Relaxed crystal structures

Ca3Al2Si2Te2 (R-3m), relaxed in HSE06:
{"group": "R-3m", "cell": {"a": 4.267, "c": 44.098}, "sites": [["Ca", "3a", 0, 0, 0], ["Ca", "6c", 0, 0, 0.4203], ["Al", "6c", 0, 0, 0.1879], ["Si", "6c", 0, 0, 0.1295], ["Te", "6c", 0, 0, 0.2898]]}

Ca2ZnSiTe (P63/mmc), relaxed in HSE06:
{"group": "P6_3/mmc", "cell": {"a": 4.307, "c": 15.896}, "sites": [["Te", "2a", 0, 0, 0], ["Ca", "4f", "1/3", "2/3", 0.1198], ["Zn", "2b", 0, 0, 0.25], ["Si", "2d", "1/3", "2/3", 0.75]]}

Ca2PtSi (Cmcm), relaxed in HSE06:
{"group": "Cmcm", "cell": {"a": 8.763, "b": 7.151, "c": 5.645}, "sites": [["Ca", "8g", 0.1797, 0.6537, 0.25], ["Pt", "4a", 0, 0, 0], ["Si", "4c", 0, 0.2815, 0.25]]}

Ca2MgSiTe (P4/nmm), relaxed in HSE06:
{"group": "P4/nmm", "origin": 1, "cell": {"a": 4.434, "c": 13.778}, "sites": [["Mg", "2a", 0, 0, 0], ["Si", "2c", 0, 0.5, 0.123], ["Ca", "2c", 0, 0.5, 0.3675], ["Te", "2c", 0, 0.5, 0.6048], ["Ca", "2c", 0, 0.5, 0.8254]]}

Ca9Mg2Si2Te7 (I4/mmm), relaxed in HSE06:
{"group": "I4/mmm", "cell": {"a": 4.477, "c": 59.524}, "sites": [["Ca", "2a", 0, 0, 0], ["Te", "4e", 0, 0, 0.0535], ["Ca", "4e", 0, 0, 0.1065], ["Te", "4e", 0, 0, 0.1595], ["Ca", "4e", 0, 0, 0.2102], ["Mg", "4d", 0, 0.5, 0.25], ["Si", "4e", 0, 0, 0.2782], ["Ca", "4e", 0, 0, 0.336], ["Te", "4e", 0, 0, 0.3918], ["Ca", "4e", 0, 0, 0.4459], ["Te", "2b", 0, 0, 0.5]]}

Ca2AlSiAs (P63/mmc), relaxed in HSE06:
{"group": "P6_3/mmc", "cell": {"a": 4.265, "c": 15.685}, "sites": [["As", "2a", 0, 0, 0], ["Ca", "4f", "1/3", "2/3", 0.0942], ["Al", "2b", 0, 0, 0.25], ["Si", "2d", "1/3", "2/3", 0.75]]}

Ca2AlSiAs (P63mc), no spin, relaxed in HSE06:
{"group": "P6_3mc", "cell": {"a": 4.32, "c": 14.794}, "sites": [["As", "2a", 0, 0, 0], ["Ca", "2b", "1/3", "2/3", 0.1102], ["Ca", "2b", "1/3", "2/3", 0.415], ["Al", "2a", 0, 0, 0.2903], ["Si", "2b", "1/3", "2/3", 0.7556]]}

Ca2GaSiAs (P63/mmc), relaxed in HSE06:
{"group": "P6_3/mmc", "cell": {"a": 4.216, "c": 16.022}, "sites": [["As", "2a", 0, 0, 0], ["Ca", "4f", "1/3", "2/3", 0.0937], ["Ga", "2b", 0, 0, 0.25], ["Si", "2d", "1/3", "2/3", 0.75]]}

Ca4ZnAl2Si3Te2 (R3m), relaxed in HSE06:
{"group": "R3m", "cell": {"a": 4.241, "c": 57.171}, "sites": [["Ca", "3a", 0, 0, 0], ["Ca", "3a", 0, 0, 0.1231], ["Ca", "3a", 0, 0, 0.5238], ["Ca", "3a", 0, 0, 0.5985], ["Zn", "3a", 0, 0, 0.8942], ["Al", "3a", 0, 0, 0.3786], ["Al", "3a", 0, 0, 0.7445], ["Si", "3a", 0, 0, 0.6995], ["Si", "3a", 0, 0, 0.4237], ["Si", "3a", 0, 0, 0.2273], ["Te", "3a", 0, 0, 0.8235], ["Te", "3a", 0, 0, 0.2995]]}

Ca2ZnSiTe (R3m), no spin, relaxed in HSE06:
{"group": "R3m", "cell": {"a": 4.281, "c": 24.336}, "sites": [["Te", "3a", 0, 0, 0], ["Ca", "3a", 0, 0, 0.4119], ["Ca", "3a", 0, 0, 0.5858], ["Zn", "3a", 0, 0, 0.1646], ["Si", "3a", 0, 0, 0.8312]]}

Ca4ZnAl2Si3Te2 (P63/mmc), relaxed in HSE06:
{"group": "P6_3/mmc", "cell": {"a": 4.253, "c": 37.781}, "sites": [["Ca", "4e", 0, 0, 0.0928], ["Ca", "4f", "1/3", "2/3", 0.8055], ["Zn", "2c", "1/3", "2/3", 0.25], ["Al", "4f", "1/3", "2/3", 0.0247], ["Si", "4f", "1/3", "2/3", 0.9566], ["Si", "2b", 0, 0, 0.25], ["Te", "4f", "1/3", "2/3", 0.1439]]}
